Relaxed point defects in Pt5Ga3 (Pmma)

Each is one defect in a periodic cell, named by the atoms that it adds and removes. Nearby atoms may have rearranged, and its site needn't be the most stable one. Unless it was free, the lattice is the bulk crystal's, which may come from another functional.

One Pt vacancy (Ga36Pt59), relaxed in r2SCAN:
95
Lattice="0 -3.89 7.8419 0 11.67 0 -15.9083 19.45 -7.8419" pbc="T T T"
Ga -14.185 19.576 -5.88
Ga -14.197 23.204 -5.908
Ga -14.126 27.233 -5.847
Ga -11.977 17.532 -5.635
Ga -11.941 21.397 -5.64
Ga -11.972 25.258 -5.644
Pt -13.886 21.397 -4.084
Pt -10.045 13.617 -4.043
Pt -13.851 17.514 -3.992
Pt -10.041 17.512 -4.048
Pt -10.038 21.395 -4.031
Pt -13.853 25.271 -4.02
Pt -7.959 11.668 -3.922
Pt -7.96 15.562 -3.923
Pt -15.901 19.466 -3.947
Pt -7.955 19.45 -3.92
Pt -11.94 15.559 -3.312
Pt -11.951 19.466 -3.309
Pt -11.954 23.328 -3.323
Ga -6.156 7.78 -1.969
Pt -7.952 9.724 -1.955
Ga -9.755 11.669 -1.953
Ga -6.153 11.671 -1.968
Pt -7.956 13.616 -1.966
Ga -9.753 15.56 -1.952
Ga -6.157 15.559 -1.969
Pt -7.954 17.505 -1.96
Ga -9.751 19.451 -1.952
Pt -15.902 21.415 -2.001
Ga -14.122 15.552 -1.933
Ga -14.125 19.459 -1.933
Ga -14.111 23.34 -1.939
Ga -11.941 13.605 -1.725
Ga -11.933 17.509 -1.728
Ga -11.919 21.4 -1.7
Pt -3.969 7.781 -0.609
Pt -3.955 11.682 -0.598
Pt -3.957 15.543 -0.612
Pt -13.839 13.636 -0.1
Pt -10.034 13.611 -0.118
Pt -13.848 17.507 -0.067
Pt -10.032 17.508 -0.117
Pt -13.841 21.383 -0.107
Pt -10.021 21.404 -0.096
Pt -0.008 3.874 0.026
Pt -7.949 7.778 0.002
Pt -7.949 11.672 0.001
Pt -7.954 15.56 -0.001
Pt -15.898 23.341 -0.005
Pt 0 0.03 0.076
Pt -5.868 5.828 0.127
Pt -2.057 5.826 0.071
Pt -5.863 9.723 0.122
Pt -2.055 9.739 0.099
Pt -5.871 13.615 0.11
Pt -2.022 1.943 0.163
Pt -11.946 11.674 0.628
Pt -11.933 15.564 0.598
Pt -11.933 19.45 0.591
Ga -3.931 5.808 1.714
Ga -3.937 9.752 1.723
Ga -3.967 13.613 1.719
Ga -6.144 7.777 1.944
Ga -1.783 7.777 1.926
Ga -1.723 3.764 1.959
Pt -0.001 5.827 1.95
Pt -7.954 9.725 1.96
Pt 0.001 9.733 1.971
Ga -9.764 11.673 1.976
Ga -6.154 11.669 1.953
Ga -1.711 11.806 1.987
Pt -7.952 13.616 1.957
Ga -9.755 15.558 1.968
Ga -6.154 15.562 1.953
Pt -7.957 17.504 1.963
Ga -9.755 19.451 1.968
Pt -3.975 3.886 3.323
Pt -3.962 7.776 3.293
Pt -3.975 11.67 3.33
Pt 0 3.86 3.845
Pt -0.01 7.779 3.925
Pt -2.06 1.942 3.988
Pt -5.874 5.839 4.039
Pt -2.069 5.814 4.021
Pt -5.887 9.716 4.017
Pt -2.067 9.737 4.028
Pt -5.877 13.612 4.037
Ga -3.975 1.941 5.649
Ga -3.968 5.845 5.646
Ga -3.989 9.72 5.621
Pt -0.007 -1.965 5.922
Ga -1.783 -0.009 5.854
Ga -1.786 3.898 5.854
Pt 0 5.835 5.881
Ga -1.797 7.78 5.86
